Relaxed structures from a DFT study of the Σ31 (651)[-111] symmetric tilt grain boundary in CsCl-type NiAl

They can include metastable forms and reference structures, such as a clean host or a free molecule. Learned potentials proposed many of the starting structures, and made any amorphous part.

One form of the boundary (70 Al and 70 Ni atoms), relaxed in r2SCAN:
140
Lattice="4.9602 0 0 1.6534 13.0188 0 0 0 25.8141" pbc="T T T"
Al 0.764 1.68 0.06
Ni 3.238 1.673 0.086
Ni 4.79 3.881 0.616
Al 2.342 3.901 0.659
Al 4.086 6.255 1.134
Ni 1.618 6.264 1.161
Al 5.883 8.648 1.511
Ni 3.419 8.659 1.519
Al 2.597 10.983 1.795
Ni 5.091 10.979 1.778
Al 2.458 0.221 2.039
Ni 4.936 0.229 1.985
Ni 1.456 2.457 2.389
Al 3.973 2.45 2.397
Al 0.706 4.769 2.855
Ni 3.18 4.776 2.865
Al 2.514 7.142 3.267
Ni 4.993 7.125 3.276
Ni 1.815 9.513 3.625
Al 4.284 9.5 3.637
Al 5.897 11.799 3.935
Ni 3.444 11.79 4.01
Al 0.752 1.003 4.264
Ni 3.224 0.981 4.31
Al 2.29 3.244 4.548
Ni 4.73 3.275 4.565
Ni 1.649 5.658 5.033
Al 4.126 5.678 5.075
Ni 3.39 8.002 5.391
Al 5.875 7.984 5.406
Al 2.667 10.373 5.793
Ni 5.215 10.368 5.764
Ni 1.69 12.585 6.207
Al 4.193 12.504 6.328
Ni 1.575 1.719 6.473
Al 4.06 1.777 6.472
Al 0.688 4.052 6.619
Ni 3.11 4.053 6.604
Al 2.612 6.635 7.295
Ni 5.139 6.682 7.394
Ni 1.828 8.931 7.424
Al 4.27 8.974 7.44
Al 5.865 11.026 8.363
Al 0.913 0.224 8.518
Ni 3.395 0.295 8.537
Al 2.496 2.591 8.563
Ni 5.011 2.56 8.567
Ni 1.615 4.823 8.588
Al 4.109 4.843 8.58
Ni 3.345 10.827 8.814
Al 5.865 8.263 9.418
Ni 3.406 8.25 9.492
Al 2.487 6.178 10.262
Ni 4.97 6.189 10.269
Ni 3.255 3.837 10.548
Ni 1.68 1.488 10.596
Al 4.149 1.49 10.602
Al 0.777 3.817 10.55
Ni 1.683 12.149 10.64
Al 4.179 12.167 10.708
Al 2.504 9.867 11.109
Ni 4.959 9.82 11.186
Ni 3.445 7.621 11.927
Al 5.885 7.608 11.963
Ni 1.61 5.26 12.342
Al 4.102 5.257 12.334
Al 2.391 2.891 12.58
Ni 4.85 2.886 12.587
Al 0.807 0.586 12.707
Ni 3.277 0.576 12.714
Ni 3.375 11.346 12.993
Al 5.849 11.339 12.967
Ni 1.824 9.138 13.523
Al 4.271 9.118 13.566
Al 2.527 6.764 14.041
Ni 4.996 6.755 14.068
Al 0.73 4.371 14.418
Ni 3.194 4.36 14.426
Ni 1.523 2.04 14.685
Al 4.017 2.035 14.702
Ni 1.677 12.789 14.892
Al 4.155 12.798 14.946
Al 2.641 10.568 15.305
Ni 5.158 10.562 15.296
Ni 3.434 8.243 15.772
Al 5.907 8.25 15.763
Ni 1.621 5.893 16.183
Al 4.099 5.876 16.174
Al 2.329 3.519 16.544
Ni 4.799 3.506 16.532
Al 0.717 1.22 16.842
Ni 3.17 1.229 16.917
Ni 3.39 12.038 17.217
Al 5.861 12.016 17.171
Ni 1.884 9.743 17.472
Al 4.324 9.774 17.455
Ni 4.964 7.361 17.94
Al 2.488 7.341 17.982
Al 0.738 5.035 18.313
Ni 3.224 5.017 18.298
Al 3.946 2.646 18.7
Ni 1.398 2.651 18.671
Ni 4.924 0.434 19.114
Al 2.42 0.515 19.235
Al 2.554 11.242 19.38
Ni 5.039 11.3 19.38
Ni 3.503 8.966 19.512
Al 5.926 8.967 19.526
Al 4.002 6.384 20.202
Al 2.344 4.045 20.347
Ni 4.785 4.087 20.331
Ni 1.474 6.337 20.301
Al 0.749 1.993 21.27
Ni 3.218 12.724 21.444
Al 5.7 12.795 21.426
Al 2.505 8.176 21.487
Ni 4.999 8.195 21.495
Al 4.118 10.428 21.47
Ni 1.602 10.459 21.474
Ni 3.269 2.192 21.721
Al 0.749 4.756 22.325
Ni 3.208 4.769 22.399
Ni 1.643 6.83 23.177
Al 4.126 6.84 23.169
Ni 4.931 0.87 23.547
Ni 3.359 9.182 23.455
Al 5.837 9.202 23.457
Al 2.465 11.528 23.509
Ni 4.934 11.531 23.503
Al 2.435 0.852 23.615
Al 4.109 3.152 24.016
Ni 1.655 3.199 24.093
Ni 3.169 5.397 24.834
Al 0.728 5.411 24.87
Al 2.511 7.762 25.241
Ni 5.004 7.758 25.25
Ni 1.763 10.133 25.494
Al 4.222 10.128 25.488
Ni 3.336 12.443 25.621
Al 5.807 12.433 25.614

One form of the boundary (66 Al and 66 Ni atoms), relaxed in r2SCAN:
132
Lattice="4.9602 0 0 1.6534 13.0188 0 0 0 24.5351" pbc="T T T"
Al 2.071 9.344 0.016
Ni 4.546 9.349 -0.001
Al 3.633 11.633 0.316
Ni 6.106 11.614 0.328
Ni 1.123 0.927 0.672
Al 3.619 0.918 0.682
Al 0.413 3.255 1.11
Ni 2.893 3.255 1.11
Al 2.168 5.592 1.539
Ni 4.664 5.583 1.549
Ni 1.335 7.915 1.893
Al 3.807 7.895 1.905
Ni 2.894 10.179 2.222
Al 5.37 10.185 2.205
Ni 4.422 12.444 2.496
Al 1.959 12.454 2.495
Ni 4.439 1.747 2.843
Al 1.965 1.753 2.841
Al 3.793 4.125 3.311
Ni 1.33 4.124 3.377
Ni 2.983 6.417 3.739
Al 5.485 6.42 3.695
Al 2.162 8.743 4.095
Ni 4.657 8.779 4.084
Al 3.686 11.028 4.431
Ni 6.169 10.994 4.447
Al 3.555 0.245 4.622
Ni 1.058 0.263 4.639
Ni 2.829 2.561 4.919
Al 5.278 2.662 5.007
Al 2.332 4.818 5.628
Ni 4.805 4.974 5.576
Ni 1.437 7.215 5.816
Al 3.932 7.22 5.793
Ni 2.978 9.635 6.286
Al 5.434 9.635 6.456
Ni 4.224 1.208 6.635
Al 1.757 1.285 6.642
Al 1.863 11.979 6.644
Ni 4.354 11.959 6.661
Ni 3.528 5.45 7.827
Al 1.037 5.469 7.844
Al 2.584 7.794 7.847
Ni 5.051 7.718 7.853
Al 4.608 3.125 8.032
Ni 2.151 3.126 8.203
Ni 0.61 0.706 8.672
Al 3.105 0.711 8.695
Al 3.159 11.327 8.86
Ni 5.631 11.483 8.912
Al 6.105 9.171 9.482
Ni 3.656 9.07 9.57
Ni 1.884 6.773 9.85
Al 4.382 6.754 9.866
Ni 5.343 4.485 10.041
Al 2.859 4.518 10.057
Al 1.335 2.234 10.394
Ni 3.831 2.27 10.404
Ni 3.81 12.927 10.749
Al 6.312 12.93 10.793
Ni 2.157 10.634 11.111
Al 4.62 10.634 11.177
Al 2.792 8.262 11.647
Ni 5.266 8.257 11.645
Al 1.132 5.944 11.993
Ni 3.595 5.934 11.992
Ni 2.067 3.67 12.266
Al 4.543 3.675 12.284
Ni 0.508 1.405 12.595
Al 2.98 1.386 12.583
Al 2.994 12.101 12.949
Ni 5.49 12.092 12.939
Al 1.24 9.764 13.378
Ni 3.72 9.764 13.378
Ni 1.95 7.436 13.817
Al 4.446 7.427 13.807
Al 2.807 5.124 14.173
Ni 5.279 5.104 14.161
Al 1.244 2.834 14.472
Ni 3.72 2.84 14.49
Ni 2.192 0.575 14.764
Al 4.655 0.565 14.763
Ni 2.175 11.272 15.111
Al 4.648 11.266 15.109
Al 2.821 8.894 15.579
Ni 5.284 8.894 15.644
Al 1.128 6.599 15.963
Ni 3.631 6.601 16.006
Ni 1.956 4.24 16.352
Al 4.452 4.276 16.362
Ni 0.444 2.025 16.715
Al 2.927 1.991 16.699
Al 3.058 12.774 16.89
Ni 5.556 12.756 16.906
Ni 3.784 10.458 17.186
Al 1.335 10.357 17.274
Ni 1.809 8.045 17.843
Al 4.282 8.201 17.895
Al 2.682 5.799 18.061
Ni 5.176 5.804 18.083
Ni 3.636 3.383 18.553
Al 1.179 3.384 18.724
Al 4.75 1.04 18.912
Ni 2.259 1.06 18.928
Al 4.856 11.734 18.909
Ni 2.39 11.81 18.903
Al 4.03 5.225 20.114
Ni 1.563 5.301 20.12
Al 5.577 7.55 20.112
Ni 3.086 7.569 20.095
Al 2.006 9.894 20.3
Ni 4.463 9.893 20.47
Ni 6.003 12.313 20.94
Al 3.508 12.308 20.963
Al 3.455 1.691 21.128
Ni 0.982 1.536 21.18
Al 0.509 3.848 21.749
Ni 2.958 3.949 21.837
Ni 4.729 6.246 22.117
Al 2.231 6.265 22.134
Ni 1.271 8.534 22.308
Al 3.754 8.5 22.325
Ni 2.783 10.749 22.672
Al 5.279 10.785 22.661
Ni 2.804 0.092 23.017
Al 0.302 0.089 23.061
Al 1.994 2.385 23.445
Ni 4.457 2.385 23.379
Ni 1.348 4.762 23.913
Al 3.821 4.757 23.914
Ni 3.019 7.084 24.259
Al 5.482 7.075 24.261

One form of the boundary (72 Al and 72 Ni atoms), relaxed in r2SCAN:
144
Lattice="4.9602 0 0 1.6534 13.0188 0 0 0 26.6835" pbc="T T T"
Ni 2.5 1.546 0.346
Al 4.991 1.544 0.337
Al 1.718 3.871 0.808
Ni 4.212 3.864 0.807
Al 3.334 6.146 1.247
Ni 0.862 6.154 1.26
Ni 2.497 8.428 1.601
Al 4.971 8.449 1.603
Ni 4.122 10.756 1.839
Al 1.651 10.752 1.853
Al 1.663 0.062 2.123
Ni 4.127 0.057 2.098
Ni 0.859 2.405 2.544
Al 3.344 2.408 2.522
Ni 2.488 4.726 3.06
Al 4.96 4.691 3.061
Al 1.639 6.986 3.522
Ni 4.125 6.977 3.504
Al 3.295 9.294 3.761
Ni 5.772 9.274 3.78
Al 4.97 11.618 3.945
Ni 2.492 11.638 3.961
Ni 2.587 0.914 4.23
Al 5.017 0.919 4.224
Al 1.689 3.121 4.706
Ni 4.16 3.127 4.742
Ni 0.718 5.448 5.305
Al 3.225 5.556 5.377
Al 4.946 7.9 5.723
Ni 2.449 7.902 5.763
Al 1.635 10.262 5.827
Ni 4.114 10.3 5.849
Ni 5.809 12.621 5.993
Al 3.325 12.661 6.026
Ni 2.599 1.78 6.704
Al 5.04 1.67 6.916
Ni 4.07 3.973 7.025
Al 1.608 3.996 7.066
Ni 4.053 6.657 7.589
Ni 2.431 11.384 7.784
Al 4.921 11.443 7.796
Al 3.292 9.072 7.867
Ni 5.766 9.128 7.856
Al 1.624 6.868 8.027
Al 3.399 2.549 8.963
Ni 0.952 2.561 8.98
Ni 2.543 4.832 8.985
Al 4.99 4.879 8.951
Ni 4.266 0.242 9.12
Al 1.735 0.209 9.174
Ni 3.946 10.715 9.814
Al 1.516 10.761 9.826
Al 4.885 8.442 10.055
Ni 2.37 8.49 10.123
Ni 0.931 6.272 10.62
Al 3.354 6.288 10.584
Al 1.659 3.923 10.968
Ni 4.124 3.941 10.975
Ni 2.52 1.611 11.1
Al 4.996 1.618 11.106
Al 4.95 12.336 11.446
Ni 2.481 12.337 11.484
Ni 5.649 9.984 11.932
Al 3.2 9.971 11.96
Ni 4.11 7.704 12.34
Al 1.62 7.714 12.385
Ni 2.482 5.417 12.782
Al 4.963 5.411 12.765
Ni 0.804 3.092 13.05
Al 3.3 3.085 13.064
Al 1.679 0.788 13.297
Ni 4.169 0.77 13.291
Al 1.623 11.475 13.679
Ni 4.114 11.473 13.688
Al 4.896 9.147 14.15
Ni 2.401 9.155 14.148
Al 3.28 6.872 14.589
Ni 5.752 6.864 14.602
Al 1.643 4.57 14.944
Ni 4.117 4.591 14.943
Ni 2.492 2.263 15.181
Al 4.963 2.267 15.195
Ni 2.486 12.962 15.44
Al 4.951 12.956 15.465
Al 3.269 10.611 15.864
Ni 5.754 10.614 15.886
Al 1.654 8.328 16.403
Ni 4.126 8.293 16.402
Ni 2.488 6.042 16.846
Al 4.975 6.033 16.864
Ni 0.841 3.745 17.122
Al 3.319 3.725 17.103
Al 1.643 1.401 17.287
Ni 4.121 1.381 17.303
Al 1.597 12.1 17.565
Ni 4.026 12.105 17.572
Al 4.925 9.898 18.048
Ni 2.453 9.891 18.083
Ni 5.895 7.571 18.647
Al 3.389 7.463 18.719
Al 1.668 5.119 19.064
Ni 4.165 5.117 19.105
Ni 2.499 2.719 19.191
Al 4.979 2.756 19.168
Ni 0.805 0.397 19.335
Al 3.289 0.358 19.368
Ni 4.014 11.238 20.046
Al 1.573 11.349 20.257
Ni 2.544 9.045 20.366
Al 5.006 9.023 20.408
Ni 2.561 6.362 20.931
Al 1.692 1.576 21.138
Ni 4.183 1.635 21.125
Ni 0.848 3.891 21.198
Al 3.322 3.947 21.209
Al 4.99 6.151 21.369
Al 1.624 8.139 22.293
Ni 4.07 8.187 22.327
Al 3.214 10.47 22.305
Ni 5.662 10.458 22.322
Ni 2.348 12.777 22.462
Al 4.879 12.81 22.516
Ni 2.667 2.304 23.155
Al 5.098 2.258 23.167
Al 1.728 4.577 23.397
Ni 4.244 4.528 23.464
Al 3.259 6.731 23.926
Ni 5.683 6.747 23.962
Ni 2.489 9.078 24.317
Al 4.954 9.096 24.31
Al 1.618 11.401 24.448
Ni 4.093 11.408 24.442
Al 1.664 0.683 24.788
Ni 4.132 0.682 24.826
Ni 0.964 3.035 25.274
Al 3.414 3.047 25.301
Ni 2.504 5.315 25.681
Al 4.994 5.305 25.727
Al 1.651 7.607 26.106
Ni 4.132 7.602 26.124
Al 3.313 9.934 26.405
Ni 5.809 9.927 26.391
Ni 2.444 12.249 26.632
Al 4.935 12.231 26.638

The cleaved cell (70 Al and 70 Ni atoms), relaxed in r2SCAN:
140
Lattice="4.9602 0 0 1.6534 13.0188 0 0 0 38.8141" pbc="T T F"
Al 2.46 5.989 6.848
Ni 4.89 5.923 6.988
Al 0.819 3.72 7.074
Ni 3.292 3.735 7.29
Al 4.158 1.457 7.411
Ni 1.68 1.493 7.603
Al 4.183 12.204 7.723
Ni 1.711 12.233 7.912
Al 2.552 9.915 8.083
Ni 5.04 9.98 8.267
Al 5.808 7.633 8.408
Ni 3.353 7.6 8.536
Al 4.093 5.235 9.032
Ni 1.602 5.26 9.028
Al 2.457 2.948 9.353
Ni 4.943 2.936 9.368
Al 0.844 0.637 9.662
Ni 3.323 0.645 9.681
Ni 3.382 11.369 10
Al 5.859 11.371 9.993
Ni 1.724 9.032 10.304
Al 4.199 9.051 10.33
Al 2.515 6.747 10.736
Ni 5.007 6.747 10.742
Al 0.796 4.415 11.178
Ni 3.271 4.398 11.191
Ni 1.604 2.087 11.498
Al 4.089 2.09 11.531
Ni 1.682 12.821 11.821
Al 4.161 12.821 11.857
Al 2.568 10.536 12.149
Ni 5.059 10.532 12.135
Ni 3.377 8.226 12.516
Al 5.859 8.22 12.541
Al 4.14 5.907 12.934
Ni 1.665 5.911 12.968
Al 2.396 3.557 13.338
Ni 4.871 3.556 13.329
Al 0.754 1.247 13.683
Ni 3.211 1.249 13.748
Al 5.847 12.01 14.022
Ni 3.372 12.033 14.066
Ni 1.829 9.719 14.301
Al 4.274 9.747 14.279
Ni 4.977 7.371 14.733
Al 2.502 7.352 14.77
Ni 3.269 5.041 15.103
Al 0.781 5.061 15.114
Ni 1.449 2.681 15.474
Al 3.994 2.67 15.51
Ni 4.949 0.443 15.949
Al 2.444 0.527 16.055
Al 2.554 11.233 16.208
Ni 5.038 11.296 16.214
Ni 3.502 8.943 16.349
Al 5.921 8.951 16.357
Al 4.027 6.408 17.009
Ni 4.825 4.115 17.143
Ni 1.501 6.354 17.114
Al 2.383 4.066 17.161
Al 0.768 2.001 18.059
Al 2.512 8.182 18.325
Ni 5.009 8.202 18.335
Al 4.122 10.433 18.303
Ni 1.605 10.469 18.303
Ni 3.228 12.731 18.271
Al 5.709 12.811 18.258
Ni 3.292 2.219 18.568
Al 0.78 4.751 19.153
Ni 3.237 4.776 19.223
Ni 1.651 6.839 20.013
Al 4.138 6.845 20.001
Ni 3.367 9.191 20.288
Al 5.843 9.216 20.29
Al 2.473 11.541 20.342
Ni 4.942 11.546 20.336
Al 2.45 0.87 20.449
Ni 4.948 0.885 20.381
Ni 1.666 3.209 20.947
Al 4.123 3.164 20.862
Al 0.73 5.418 21.7
Ni 3.169 5.407 21.656
Al 2.518 7.775 22.069
Ni 5.014 7.768 22.079
Ni 1.765 10.141 22.324
Al 4.223 10.141 22.32
Al 5.817 12.443 22.458
Ni 3.344 12.456 22.457
Al 0.779 1.692 22.727
Ni 3.255 1.682 22.75
Al 2.362 3.915 23.307
Ni 4.807 3.897 23.273
Ni 1.625 6.291 23.794
Al 4.092 6.27 23.775
Ni 3.415 8.662 24.152
Al 5.878 8.668 24.16
Al 2.566 10.981 24.441
Ni 5.06 10.984 24.434
Al 2.471 0.234 24.688
Ni 4.949 0.244 24.651
Ni 1.519 2.483 25.064
Al 4.024 2.484 25.07
Al 0.723 4.781 25.483
Ni 3.188 4.793 25.498
Al 2.515 7.165 25.924
Ni 5 7.157 25.903
Ni 1.756 9.499 26.315
Al 4.228 9.495 26.297
Ni 3.365 11.783 26.617
Al 5.839 11.784 26.601
Al 0.792 1.033 26.902
Ni 3.267 1.036 26.922
Al 2.395 3.321 27.268
Ni 4.865 3.317 27.284
Ni 1.599 5.644 27.638
Al 4.09 5.651 27.645
Ni 3.384 8.005 28.096
Al 5.846 8.009 28.099
Al 2.558 10.308 28.481
Ni 5.047 10.293 28.505
Ni 1.699 12.605 28.768
Al 4.176 12.61 28.775
Ni 1.624 1.865 29.094
Al 4.106 1.866 29.106
Al 0.775 4.176 29.443
Ni 3.259 4.162 29.424
Al 2.445 6.475 29.782
Ni 4.916 6.504 29.784
Ni 1.722 8.857 30.292
Al 4.174 8.885 30.414
Ni 3.39 11.232 30.533
Al 5.861 11.167 30.722
Ni 3.332 0.449 30.864
Al 0.847 0.426 31.06
Ni 4.948 2.719 31.173
Al 2.469 2.687 31.371
Ni 1.624 4.97 31.503
Al 4.11 4.952 31.718
Ni 3.247 7.165 31.82
Al 5.775 7.227 31.967
